Relaxed structures from a DFT study of N on Ga's site in GaN (P63mc)

They can include metastable forms and reference structures, such as a clean host or a free molecule. Learned potentials proposed many of the starting structures, and made any amorphous part.

A periodic cell (Ga149N151, charge +2), relaxed in DD-r2SCAN (18.4% exact exchange):
300
Lattice="15.8551 0 0 -7.9275 13.7309 0 0 0 15.4707" pbc="T T T"
Ga -0.013 1.824 0.001
Ga 3.15 1.814 0.007
Ga 6.321 1.786 0.019
Ga 9.511 1.811 0.006
Ga 12.68 1.828 0
Ga 4.704 4.547 0.031
Ga -1.59 4.571 0.001
Ga 1.56 4.568 0.007
Ga 11.111 4.579 0.012
Ga -0.002 7.325 0.002
Ga 3.121 7.329 0.019
Ga 9.767 7.47 0.04
Ga 1.58 10.073 0.003
Ga 4.738 10.078 0.006
Ga 7.935 10.08 0.012
Ga -6.35 12.815 0.001
Ga -3.171 12.814 0.002
Ga 0 12.81 0.003
Ga 3.168 12.814 -0.001
Ga 6.337 12.814 0
N -0.007 1.827 1.944
N 3.165 1.826 1.948
N 6.339 1.831 1.95
N 9.507 1.836 1.941
N 12.677 1.83 1.942
N -1.593 4.576 1.943
N 1.578 4.575 1.948
N 7.916 4.597 1.87
N 11.094 4.577 1.942
N -3.171 7.324 1.934
N 0.001 7.323 1.943
N 3.169 7.322 1.95
N 6.353 7.304 1.87
N 9.51 7.322 1.906
N -4.756 10.07 1.934
N -1.583 10.071 1.938
N 1.588 10.07 1.945
N 4.758 10.062 1.941
N 7.925 10.066 1.942
N -6.347 12.811 1.943
N -3.171 12.817 1.943
N 0.001 12.818 1.945
N 3.171 12.816 1.942
N 6.337 12.811 1.942
N 4.744 4.57 1.952
Ga 1.576 0.911 2.582
Ga 4.749 0.912 2.589
Ga 7.926 0.912 2.589
Ga 11.096 0.915 2.584
Ga 14.263 0.912 2.58
Ga -0.009 3.656 2.582
Ga 3.153 3.652 2.592
Ga 6.333 3.66 2.574
Ga 9.509 3.665 2.566
Ga 12.685 3.655 2.584
Ga -1.581 6.405 2.58
Ga 1.579 6.403 2.589
Ga 4.75 6.401 2.574
Ga 7.924 6.406 2.556
Ga 11.118 6.396 2.584
Ga 6.342 9.15 2.566
Ga -3.165 9.158 2.576
Ga 0 9.155 2.58
Ga 3.167 9.155 2.589
Ga 9.513 9.177 2.584
Ga -4.757 11.906 2.58
Ga -1.585 11.901 2.58
Ga 1.586 11.901 2.583
Ga 4.754 11.899 2.584
Ga 7.922 11.905 2.584
N 1.581 0.913 4.523
N 4.757 0.919 4.528
N 7.927 0.92 4.529
N 11.092 0.917 4.527
N 14.263 0.912 4.523
N -0.005 3.659 4.523
N 3.169 3.661 4.53
N 6.345 3.668 4.513
N 9.503 3.668 4.506
N 12.677 3.662 4.524
N -1.584 6.407 4.519
N 1.588 6.407 4.528
N 4.763 6.408 4.513
N 7.93 6.41 4.492
N 11.1 6.408 4.513
N 6.343 9.143 4.506
N -3.169 9.156 4.514
N 0.003 9.155 4.522
N 3.175 9.152 4.529
N 9.514 9.155 4.513
N -4.756 11.902 4.519
N -1.584 11.903 4.522
N 1.587 11.901 4.525
N 4.755 11.894 4.527
N 7.924 11.895 4.524
Ga 9.519 7.327 5.144
Ga -0.006 1.828 5.158
Ga 3.165 1.827 5.16
Ga 6.341 1.834 5.16
Ga 9.511 1.837 5.162
Ga 12.681 1.83 5.161
Ga -1.589 4.577 5.157
Ga 1.579 4.575 5.16
Ga 4.755 4.576 5.157
Ga 7.927 4.58 5.153
Ga 11.093 4.575 5.157
Ga -3.165 7.328 5.153
Ga 0.001 7.325 5.158
Ga 3.173 7.321 5.16
Ga 6.344 7.322 5.153
Ga -4.75 10.073 5.153
Ga -1.582 10.072 5.156
Ga 1.586 10.071 5.159
Ga 4.761 10.065 5.162
Ga 7.923 10.066 5.157
Ga -6.344 12.813 5.157
Ga -3.169 12.816 5.158
Ga 0.001 12.816 5.159
Ga 3.17 12.816 5.163
Ga 6.339 12.814 5.161
N -0.006 1.828 7.101
N 3.167 1.828 7.102
N 6.342 1.843 7.11
N 9.511 1.847 7.114
N 12.68 1.831 7.105
N -1.591 4.578 7.1
N 1.58 4.575 7.102
N 4.757 4.577 7.11
N 7.925 4.585 7.101
N 11.088 4.577 7.103
N -3.164 7.328 7.091
N 0.005 7.325 7.1
N 3.181 7.318 7.11
N 6.348 7.318 7.101
N 9.525 7.331 7.079
N -4.75 10.074 7.091
N -1.58 10.073 7.098
N 1.592 10.07 7.104
N 4.769 10.06 7.114
N 7.922 10.061 7.103
N -6.345 12.811 7.1
N -3.168 12.82 7.1
N 0.004 12.822 7.104
N 3.174 12.818 7.109
N 6.34 12.812 7.105
Ga 1.578 0.911 7.731
Ga 4.754 0.917 7.731
Ga 7.928 0.919 7.735
Ga 11.096 0.919 7.74
Ga 14.265 0.913 7.735
Ga -0.008 3.658 7.731
Ga 3.161 3.656 7.728
Ga 6.344 3.669 7.739
Ga 9.505 3.675 7.75
Ga 12.68 3.663 7.733
Ga -1.582 6.41 7.731
Ga 1.586 6.405 7.731
Ga 4.764 6.406 7.739
Ga 7.951 6.422 7.706
Ga 11.109 6.415 7.728
Ga 6.349 9.141 7.75
Ga -3.165 9.158 7.731
Ga 0.003 9.156 7.733
Ga 3.174 9.153 7.735
Ga 9.524 9.16 7.728
Ga -4.754 11.903 7.731
Ga -1.583 11.903 7.733
Ga 1.587 11.901 7.736
Ga 4.758 11.896 7.74
Ga 7.926 11.896 7.733
N 7.977 6.437 9.649
N 1.576 0.91 9.677
N 4.759 0.928 9.679
N 7.928 0.925 9.684
N 11.084 0.926 9.692
N 14.259 0.91 9.682
N -0.01 3.657 9.677
N 3.159 3.655 9.676
N 6.35 3.687 9.713
N 9.476 3.699 9.734
N 12.672 3.663 9.68
N -1.574 6.408 9.674
N 1.597 6.404 9.679
N 4.782 6.403 9.714
N 11.121 6.412 9.659
N 3.179 9.15 9.684
N 6.356 9.104 9.734
N -3.16 9.161 9.674
N 0.009 9.156 9.678
N 9.527 9.172 9.659
N -4.751 11.911 9.674
N -1.579 11.908 9.678
N 1.588 11.902 9.682
N 4.757 11.883 9.692
N 7.922 11.89 9.68
Ga -0.009 1.826 10.309
Ga 3.159 1.821 10.305
Ga 6.344 1.834 10.3
Ga 9.501 1.849 10.318
Ga 12.679 1.834 10.311
Ga -1.591 4.58 10.304
Ga 1.57 4.572 10.305
Ga 4.728 4.561 10.306
Ga 11.102 4.601 10.306
Ga 7.903 4.664 10.287
Ga -3.157 7.33 10.309
Ga 0.006 7.326 10.304
Ga 3.174 7.324 10.3
Ga 6.404 7.259 10.287
Ga -4.744 10.079 10.309
Ga -1.577 10.075 10.308
Ga 1.59 10.071 10.31
Ga 4.766 10.05 10.318
Ga 7.95 10.061 10.306
Ga -6.343 12.81 10.304
Ga -3.166 12.82 10.304
Ga 0.004 12.819 10.31
Ga 3.171 12.816 10.311
Ga 6.342 12.81 10.311
Ga 9.563 7.353 10.355
N 9.621 7.386 12.218
N -0.014 1.823 12.256
N 3.155 1.812 12.254
N 6.346 1.848 12.253
N 12.672 1.837 12.259
N 9.476 1.907 12.272
N 4.69 4.539 12.258
N -1.596 4.578 12.252
N 1.561 4.573 12.254
N 11.088 4.603 12.256
N -3.124 7.331 12.254
N 0.019 7.329 12.251
N 3.187 7.318 12.253
N 4.804 10 12.272
N 7.945 10.048 12.256
N -4.727 10.107 12.254
N -1.565 10.081 12.254
N 1.606 10.07 12.258
N -6.347 12.807 12.252
N -3.157 12.83 12.251
N 0.01 12.834 12.258
N 3.175 12.818 12.26
N 6.341 12.803 12.259
N 7.731 4.91 12.401
N 6.532 6.987 12.401
Ga 11.092 6.46 12.846
Ga 9.554 9.123 12.846
Ga 1.564 0.9 12.888
Ga 4.74 0.907 12.889
Ga 7.925 0.923 12.9
Ga 11.09 0.93 12.888
Ga 14.257 0.909 12.889
Ga 3.1 3.621 12.898
Ga 6.203 3.607 12.929
Ga -0.025 3.652 12.888
Ga 9.555 3.721 12.931
Ga 12.68 3.668 12.888
Ga 4.639 6.315 12.929
Ga -1.569 6.41 12.88
Ga 1.57 6.399 12.889
Ga 3.176 9.149 12.9
Ga -3.158 9.162 12.871
Ga 0.009 9.158 12.887
Ga 6.414 9.161 12.931
Ga -4.747 11.914 12.88
Ga -1.578 11.907 12.887
Ga 1.588 11.902 12.892
Ga 4.764 11.886 12.888
Ga 7.931 11.894 12.888
N 7.347 6.073 13.05
N 7.566 6.199 14.315
N 1.57 0.908 14.833
N 4.741 0.911 14.832
N 7.92 0.919 14.84
N 11.089 0.918 14.83
N 14.258 0.909 14.833
N 3.142 3.645 14.838
N 6.284 3.624 14.839
N -0.015 3.653 14.833
N 9.508 3.671 14.837
N 12.672 3.661 14.833
N -1.573 6.398 14.829
N 1.573 6.397 14.832
N 4.695 6.377 14.839
N 11.119 6.398 14.819
N 3.17 9.146 14.84
N 6.347 9.145 14.837
N -3.168 9.156 14.828
N 0.004 9.153 14.833
N 9.515 9.177 14.819
N -4.759 11.916 14.829
N -1.585 11.905 14.833
N 1.585 11.9 14.835
N 4.753 11.892 14.83
N 7.921 11.891 14.833
Ga 7.892 4.472 15.42
Ga 6.232 7.345 15.42
Ga -3.121 7.331 15.462
Ga -4.725 10.109 15.462
Ga -1.578 10.074 15.466

A periodic cell (Ga149N151, charge +1, net moment 1 μB), relaxed in DD-r2SCAN (18.4% exact exchange):
300
Lattice="15.8551 0 0 -7.9275 13.7309 0 0 0 15.4707" pbc="T T T"
Ga 3.095 1.873 0.02
Ga 12.759 1.873 0.02
Ga -1.585 4.491 0.02
Ga 1.584 4.491 0.02
Ga 4.76 4.579 0.002
Ga 7.927 4.574 -0.001
Ga 11.094 4.579 0.002
Ga -0.001 7.303 0.004
Ga 6.339 7.325 -0.001
Ga 9.515 7.325 -0.001
Ga -1.586 10.069 0
Ga 1.585 10.069 0
Ga 7.927 10.065 0.002
Ga -3.189 12.826 0.004
Ga -0.001 12.816 0
Ga 3.188 12.826 0.004
Ga -6.417 12.86 0.02
Ga 6.416 12.86 0.02
N 3.153 1.828 1.94
N 6.335 1.829 1.937
N 9.519 1.829 1.937
N 12.7 1.828 1.94
N -1.575 4.564 1.94
N 1.574 4.564 1.94
N 4.75 4.573 1.943
N 7.927 4.575 1.942
N 11.104 4.573 1.943
N -3.167 7.319 1.937
N -0.001 7.32 1.943
N 3.165 7.319 1.937
N 6.34 7.324 1.942
N 9.514 7.324 1.942
N -4.759 10.076 1.937
N -1.586 10.07 1.942
N 1.584 10.07 1.942
N 4.757 10.076 1.937
N 7.927 10.077 1.943
N -6.349 12.832 1.94
N -3.174 12.817 1.943
N -0.001 12.815 1.942
N 3.173 12.817 1.943
N 6.347 12.832 1.94
N -0.001 1.831 2.102
Ga 1.571 0.923 2.6
Ga 4.751 0.915 2.575
Ga 7.927 0.915 2.572
Ga 11.103 0.915 2.575
Ga 14.282 0.923 2.6
Ga -0.001 3.646 2.6
Ga 3.168 3.66 2.589
Ga 6.341 3.66 2.577
Ga 9.513 3.66 2.577
Ga 12.686 3.66 2.589
Ga -1.583 6.404 2.575
Ga 1.582 6.404 2.575
Ga 4.754 6.408 2.577
Ga 7.927 6.408 2.577
Ga 11.099 6.408 2.577
Ga -3.172 9.154 2.572
Ga -0.001 9.154 2.578
Ga 3.17 9.154 2.572
Ga 6.341 9.155 2.577
Ga 9.513 9.155 2.577
Ga -4.759 11.905 2.575
Ga -1.586 11.9 2.578
Ga 1.585 11.9 2.578
Ga 4.758 11.905 2.575
Ga 7.927 11.903 2.589
N 1.596 0.909 4.548
N 4.756 0.917 4.517
N 7.927 0.916 4.517
N 11.098 0.917 4.517
N 14.257 0.909 4.548
N -0.001 3.675 4.548
N 3.17 3.662 4.524
N 6.341 3.661 4.52
N 9.513 3.661 4.52
N 12.683 3.662 4.524
N -1.588 6.407 4.517
N 1.586 6.407 4.517
N 4.755 6.408 4.52
N 7.927 6.408 4.521
N 11.098 6.408 4.52
N -3.172 9.154 4.517
N -0.001 9.153 4.521
N 3.171 9.154 4.517
N 6.341 9.154 4.52
N 9.513 9.154 4.52
N -4.758 11.899 4.517
N -1.587 11.901 4.521
N 1.586 11.901 4.521
N 4.757 11.899 4.517
N 7.927 11.9 4.524
Ga -0.001 1.831 5.149
Ga 3.176 1.831 5.163
Ga 6.343 1.83 5.154
Ga 9.511 1.83 5.154
Ga 12.678 1.831 5.163
Ga -1.589 4.582 5.163
Ga 1.588 4.582 5.163
Ga 4.758 4.578 5.157
Ga 7.927 4.577 5.155
Ga 11.096 4.578 5.157
Ga -3.172 7.325 5.154
Ga -0.001 7.322 5.154
Ga 3.17 7.325 5.154
Ga 6.341 7.323 5.155
Ga 9.512 7.323 5.155
Ga -4.756 10.069 5.154
Ga -1.587 10.069 5.155
Ga 1.585 10.069 5.155
Ga 4.755 10.069 5.154
Ga 7.927 10.067 5.157
Ga -6.34 12.811 5.163
Ga -3.173 12.816 5.154
Ga -0.001 12.816 5.155
Ga 3.171 12.816 5.154
Ga 6.339 12.811 5.163
N -0.001 1.831 7.101
N 3.178 1.834 7.104
N 6.343 1.83 7.1
N 9.511 1.83 7.1
N 12.676 1.834 7.104
N -1.593 4.582 7.104
N 1.592 4.582 7.104
N 4.758 4.578 7.102
N 7.927 4.577 7.101
N 11.096 4.578 7.102
N -3.172 7.325 7.1
N -0.001 7.323 7.1
N 3.17 7.325 7.1
N 6.341 7.323 7.101
N 9.513 7.323 7.101
N -4.756 10.069 7.1
N -1.587 10.069 7.101
N 1.585 10.069 7.101
N 4.755 10.069 7.1
N 7.927 10.067 7.102
N -6.342 12.807 7.104
N -3.172 12.816 7.1
N -0.001 12.816 7.101
N 3.171 12.816 7.1
N 6.341 12.807 7.104
Ga 1.591 0.912 7.714
Ga 4.76 0.915 7.736
Ga 7.927 0.915 7.735
Ga 11.094 0.915 7.736
Ga 14.262 0.912 7.714
Ga -0.001 3.669 7.714
Ga 3.174 3.664 7.735
Ga 6.343 3.661 7.734
Ga 9.511 3.661 7.734
Ga 12.68 3.664 7.735
Ga -1.587 6.412 7.736
Ga 1.586 6.412 7.736
Ga 4.756 6.409 7.734
Ga 7.927 6.408 7.733
Ga 11.098 6.409 7.734
Ga -3.171 9.154 7.735
Ga -0.001 9.155 7.733
Ga 3.17 9.154 7.735
Ga 6.34 9.153 7.734
Ga 9.514 9.153 7.734
Ga -4.755 11.897 7.736
Ga -1.586 11.9 7.733
Ga 1.584 11.9 7.733
Ga 4.753 11.897 7.736
Ga 7.927 11.896 7.735
N 1.595 0.91 9.658
N 4.757 0.915 9.684
N 7.927 0.916 9.684
N 11.097 0.915 9.684
N 14.259 0.91 9.658
N -0.001 3.673 9.658
N 3.17 3.662 9.684
N 6.341 3.66 9.682
N 9.512 3.66 9.682
N 12.683 3.662 9.684
N -1.586 6.409 9.684
N 1.585 6.409 9.684
N 4.755 6.409 9.682
N 7.927 6.408 9.68
N 11.099 6.409 9.682
N -3.172 9.154 9.684
N -0.001 9.154 9.68
N 3.171 9.154 9.684
N 6.34 9.155 9.682
N 9.514 9.155 9.682
N -4.757 11.9 9.684
N -1.586 11.9 9.68
N 1.585 11.9 9.68
N 4.755 11.9 9.684
N 7.927 11.9 9.684
Ga -0.001 1.831 10.222
Ga 3.17 1.829 10.302
Ga 6.342 1.83 10.316
Ga 9.512 1.83 10.316
Ga 12.684 1.829 10.302
Ga -1.585 4.578 10.302
Ga 1.583 4.578 10.302
Ga 4.758 4.579 10.31
Ga 7.927 4.577 10.311
Ga 11.095 4.579 10.31
Ga -3.171 7.324 10.316
Ga -0.001 7.325 10.313
Ga 3.17 7.324 10.316
Ga 6.342 7.323 10.311
Ga 9.512 7.323 10.311
Ga -4.757 10.07 10.316
Ga -1.586 10.07 10.313
Ga 1.584 10.07 10.313
Ga 4.755 10.07 10.316
Ga 7.927 10.066 10.31
Ga -6.341 12.817 10.302
Ga -3.17 12.815 10.313
Ga -0.001 12.815 10.313
Ga 3.169 12.815 10.313
Ga 6.34 12.817 10.302
N -0.001 1.831 12.144
N 3.152 1.828 12.264
N 6.333 1.827 12.267
N 9.52 1.827 12.267
N 12.702 1.828 12.264
N -1.574 4.563 12.264
N 1.573 4.563 12.264
N 4.753 4.575 12.257
N 7.927 4.576 12.259
N 11.101 4.575 12.257
N -3.164 7.318 12.267
N -0.001 7.319 12.261
N 3.163 7.318 12.267
N 6.34 7.324 12.259
N 9.514 7.324 12.259
N -4.758 10.078 12.267
N -1.586 10.07 12.26
N 1.584 10.07 12.26
N 4.757 10.078 12.267
N 7.927 10.073 12.257
N -6.349 12.833 12.264
N -3.175 12.818 12.261
N -0.001 12.815 12.26
N 3.174 12.818 12.261
N 6.348 12.833 12.264
Ga 1.537 0.943 12.822
Ga 14.317 0.943 12.822
Ga -0.001 3.606 12.822
Ga 4.742 0.915 12.89
Ga 7.927 0.914 12.892
Ga 11.112 0.915 12.89
Ga 3.172 3.663 12.88
Ga 6.341 3.661 12.89
Ga 9.513 3.661 12.89
Ga 12.682 3.663 12.88
Ga -1.579 6.396 12.89
Ga 1.577 6.396 12.89
Ga 4.755 6.408 12.89
Ga 7.927 6.408 12.891
Ga 11.098 6.408 12.89
Ga -3.171 9.155 12.892
Ga -0.001 9.152 12.891
Ga 3.169 9.155 12.892
Ga 6.341 9.154 12.89
Ga 9.513 9.154 12.89
Ga -4.764 11.913 12.89
Ga -1.588 11.901 12.891
Ga 1.586 11.901 12.891
Ga 4.762 11.913 12.89
Ga 7.927 11.899 12.88
N 4.673 0.929 14.84
N 7.927 0.919 14.839
N 11.181 0.929 14.84
N 1.247 1.11 14.816
N 14.606 1.11 14.816
N -0.001 3.272 14.816
N 3.169 3.661 14.826
N 6.336 3.659 14.835
N 9.518 3.659 14.835
N 12.685 3.661 14.826
N -1.556 6.329 14.84
N 1.555 6.329 14.84
N 4.751 6.405 14.835
N 7.927 6.408 14.837
N 11.103 6.405 14.835
N -0.001 9.139 14.838
N -3.175 9.152 14.839
N 3.174 9.152 14.839
N 6.342 9.16 14.835
N 9.512 9.16 14.835
N -1.599 11.908 14.838
N 1.598 11.908 14.838
N 7.927 11.902 14.826
N -4.811 11.965 14.84
N 4.809 11.965 14.84
N -0.001 1.831 15.17
Ga 6.318 1.831 15.467
Ga 9.535 1.831 15.467
Ga -3.16 7.303 15.467
Ga 3.159 7.303 15.467
Ga -4.769 10.089 15.467
Ga 4.768 10.089 15.467

A periodic cell (Ga149N151), relaxed in DD-r2SCAN (18.4% exact exchange):
300
Lattice="15.8551 0 0 -7.9275 13.7309 0 0 0 15.4707" pbc="T T T"
Ga 3.067 1.86 0.012
Ga 12.786 1.86 0.012
Ga -1.56 4.473 0.012
Ga 1.558 4.473 0.012
Ga 4.748 4.573 0.002
Ga 7.926 4.573 0
Ga 11.104 4.573 0.002
Ga -0.001 7.298 0.003
Ga 6.337 7.326 0
Ga 9.516 7.326 0
Ga -1.588 10.069 0.001
Ga 1.585 10.069 0.001
Ga 7.926 10.078 0.002
Ga -3.194 12.828 0.003
Ga -0.001 12.817 0.001
Ga 3.192 12.828 0.003
Ga -6.42 12.89 0.012
Ga 6.418 12.89 0.012
N 3.152 1.825 1.938
N 6.335 1.829 1.937
N 9.518 1.829 1.937
N 12.7 1.825 1.938
N -1.573 4.565 1.938
N 1.571 4.565 1.938
N 4.747 4.572 1.944
N 7.926 4.575 1.943
N 11.106 4.572 1.944
N -3.167 7.32 1.937
N -0.001 7.321 1.942
N 3.165 7.32 1.937
N 6.339 7.324 1.943
N 9.514 7.324 1.943
N -4.759 10.076 1.937
N -1.586 10.07 1.943
N 1.583 10.07 1.943
N 4.756 10.076 1.937
N 7.926 10.079 1.944
N -6.347 12.834 1.938
N -3.174 12.817 1.942
N -0.001 12.815 1.943
N 3.172 12.817 1.942
N 6.345 12.834 1.938
N -0.001 1.831 2.43
Ga 1.571 0.923 2.635
Ga 4.745 0.918 2.573
Ga 7.926 0.917 2.571
Ga 11.107 0.918 2.573
Ga 14.281 0.923 2.635
Ga -0.001 3.647 2.635
Ga 3.157 3.654 2.586
Ga 6.337 3.66 2.576
Ga 9.515 3.66 2.576
Ga 12.696 3.654 2.586
Ga -1.584 6.398 2.573
Ga 1.582 6.398 2.573
Ga 4.752 6.406 2.576
Ga 7.926 6.408 2.577
Ga 11.101 6.406 2.576
Ga -3.173 9.154 2.571
Ga -0.001 9.152 2.577
Ga 3.171 9.154 2.571
Ga 6.341 9.158 2.576
Ga 9.512 9.158 2.576
Ga -4.765 11.908 2.573
Ga -1.589 11.901 2.577
Ga 1.586 11.901 2.577
Ga 4.763 11.908 2.573
Ga 7.926 11.915 2.586
N 4.766 0.917 4.517
N 7.926 0.916 4.516
N 11.087 0.917 4.517
N 3.171 3.662 4.527
N 6.342 3.662 4.52
N 9.511 3.662 4.52
N 12.682 3.662 4.527
N -1.593 6.417 4.517
N 1.591 6.417 4.517
N 4.756 6.409 4.52
N 7.926 6.408 4.521
N 11.097 6.409 4.52
N -3.172 9.154 4.516
N -0.001 9.155 4.521
N 3.17 9.154 4.516
N 6.34 9.153 4.52
N 9.512 9.153 4.52
N -4.753 11.89 4.517
N -1.586 11.9 4.521
N 1.584 11.9 4.521
N 4.751 11.89 4.517
N 7.926 11.899 4.527
N 1.642 0.882 4.594
N 14.21 0.882 4.594
N -0.001 3.729 4.594
Ga -0.001 1.831 5.039
Ga 3.187 1.83 5.176
Ga 6.345 1.83 5.154
Ga 9.508 1.83 5.154
Ga 12.665 1.83 5.176
Ga -1.595 4.593 5.176
Ga 1.593 4.593 5.176
Ga 4.756 4.578 5.155
Ga 7.926 4.577 5.155
Ga 11.097 4.578 5.155
Ga -3.173 7.327 5.154
Ga -0.001 7.321 5.152
Ga 3.171 7.327 5.154
Ga 6.341 7.323 5.155
Ga 9.512 7.323 5.155
Ga -4.755 10.067 5.154
Ga -1.587 10.069 5.154
Ga 1.585 10.069 5.154
Ga 4.753 10.067 5.154
Ga 7.926 10.069 5.155
Ga -6.334 12.801 5.176
Ga -3.174 12.817 5.152
Ga -0.001 12.817 5.154
Ga 3.172 12.817 5.152
Ga 6.332 12.801 5.176
N -0.001 1.831 7.06
N 3.187 1.839 7.116
N 6.344 1.831 7.101
N 9.508 1.831 7.101
N 12.665 1.839 7.116
N -1.603 4.588 7.116
N 1.6 4.588 7.116
N 4.761 4.581 7.102
N 7.926 4.577 7.101
N 11.091 4.581 7.102
N -3.174 7.326 7.101
N -0.001 7.324 7.1
N 3.171 7.326 7.101
N 6.341 7.323 7.101
N 9.512 7.323 7.101
N -4.756 10.067 7.101
N -1.587 10.069 7.101
N 1.585 10.069 7.101
N 4.753 10.067 7.101
N 7.926 10.063 7.102
N -6.341 12.796 7.116
N -3.172 12.815 7.1
N -0.001 12.816 7.101
N 3.169 12.815 7.1
N 6.339 12.796 7.116
Ga 1.581 0.917 7.689
Ga 4.761 0.914 7.738
Ga 7.926 0.916 7.737
Ga 11.092 0.914 7.738
Ga 14.271 0.917 7.689
Ga -0.001 3.658 7.689
Ga 3.177 3.666 7.739
Ga 6.342 3.661 7.734
Ga 9.51 3.661 7.734
Ga 12.676 3.666 7.739
Ga -1.588 6.414 7.738
Ga 1.586 6.414 7.738
Ga 4.755 6.41 7.734
Ga 7.926 6.408 7.734
Ga 11.097 6.41 7.734
Ga -3.172 9.154 7.737
Ga -0.001 9.154 7.733
Ga 3.17 9.154 7.737
Ga 6.339 9.153 7.734
Ga 9.513 9.153 7.734
Ga -4.754 11.896 7.738
Ga -1.587 11.9 7.733
Ga 1.584 11.9 7.733
Ga 4.751 11.896 7.738
Ga 7.926 11.892 7.739
N 1.595 0.909 9.641
N 14.258 0.909 9.641
N -0.001 3.674 9.641
N 4.76 0.913 9.684
N 7.926 0.916 9.685
N 11.093 0.913 9.684
N 3.173 3.664 9.684
N 6.341 3.66 9.683
N 9.511 3.66 9.683
N 12.679 3.664 9.684
N -1.587 6.413 9.684
N 1.585 6.413 9.684
N 4.754 6.409 9.683
N 7.926 6.408 9.681
N 11.098 6.409 9.683
N -3.173 9.154 9.685
N -0.001 9.155 9.681
N 3.17 9.154 9.685
N 6.339 9.154 9.683
N 9.513 9.154 9.683
N -4.753 11.897 9.684
N -1.586 11.9 9.681
N 1.583 11.9 9.681
N 4.751 11.897 9.684
N 7.926 11.896 9.684
Ga -0.001 1.831 10.208
Ga 3.167 1.828 10.293
Ga 6.34 1.83 10.318
Ga 9.512 1.83 10.318
Ga 12.686 1.828 10.293
Ga -1.583 4.576 10.293
Ga 1.58 4.576 10.293
Ga 4.757 4.578 10.313
Ga 7.926 4.577 10.314
Ga 11.096 4.578 10.313
Ga -3.171 7.323 10.318
Ga -0.001 7.326 10.315
Ga 3.169 7.323 10.318
Ga 6.341 7.323 10.314
Ga 9.512 7.323 10.314
Ga -4.757 10.07 10.318
Ga -1.586 10.07 10.314
Ga 1.584 10.07 10.314
Ga 4.755 10.07 10.318
Ga 7.926 10.068 10.313
Ga -6.342 12.82 10.293
Ga -3.17 12.815 10.315
Ga -0.001 12.815 10.314
Ga 3.168 12.815 10.315
Ga 6.34 12.82 10.293
N -0.001 1.831 12.122
N 3.155 1.829 12.248
N 12.697 1.829 12.248
N -1.578 4.566 12.248
N 1.575 4.566 12.248
N -6.348 12.829 12.248
N 6.346 12.829 12.248
N 6.334 1.828 12.268
N 9.519 1.828 12.268
N 4.753 4.576 12.259
N 7.926 4.576 12.261
N 11.1 4.576 12.259
N -3.166 7.319 12.268
N -0.001 7.32 12.262
N 3.163 7.319 12.268
N 6.34 7.324 12.261
N 9.513 7.324 12.261
N -4.758 10.077 12.268
N -1.586 10.07 12.262
N 1.584 10.07 12.261
N 4.756 10.077 12.268
N 7.926 10.072 12.259
N -3.175 12.817 12.262
N -0.001 12.815 12.261
N 3.173 12.817 12.262
Ga 1.535 0.944 12.816
Ga 14.318 0.944 12.816
Ga -0.001 3.604 12.816
Ga 4.736 0.917 12.89
Ga 7.926 0.915 12.895
Ga 11.116 0.917 12.89
Ga 3.165 3.659 12.877
Ga 6.339 3.661 12.893
Ga 9.514 3.661 12.893
Ga 12.687 3.659 12.877
Ga -1.579 6.391 12.89
Ga 1.576 6.391 12.89
Ga 4.754 6.407 12.893
Ga 7.926 6.408 12.894
Ga 11.099 6.407 12.893
Ga -3.172 9.154 12.895
Ga -0.001 9.151 12.893
Ga 3.169 9.154 12.895
Ga 6.341 9.156 12.893
Ga 9.511 9.156 12.893
Ga -4.769 11.916 12.89
Ga -1.589 11.902 12.893
Ga 1.587 11.902 12.893
Ga 4.766 11.916 12.89
Ga 7.926 11.905 12.877
N 4.671 0.93 14.839
N 7.926 0.92 14.841
N 11.181 0.93 14.839
N 1.268 1.098 14.771
N 14.584 1.098 14.771
N -0.001 3.297 14.771
N 3.162 3.657 14.823
N 6.334 3.66 14.837
N 9.518 3.66 14.837
N 12.691 3.657 14.823
N -1.558 6.328 14.839
N 1.555 6.328 14.839
N 4.751 6.403 14.837
N 7.926 6.408 14.838
N 11.102 6.403 14.837
N -0.001 9.139 14.839
N -3.176 9.152 14.841
N 3.174 9.152 14.841
N 6.343 9.161 14.837
N 9.51 9.161 14.837
N -1.6 11.908 14.839
N 1.597 11.908 14.839
N 7.926 11.909 14.823
N -4.813 11.966 14.839
N 4.81 11.966 14.839
N -0.001 1.831 15.206
Ga 6.312 1.83 15.467
Ga 9.54 1.83 15.467
Ga -3.157 7.299 15.467
Ga 3.155 7.299 15.467
Ga -4.771 10.095 15.467
Ga 4.769 10.095 15.467
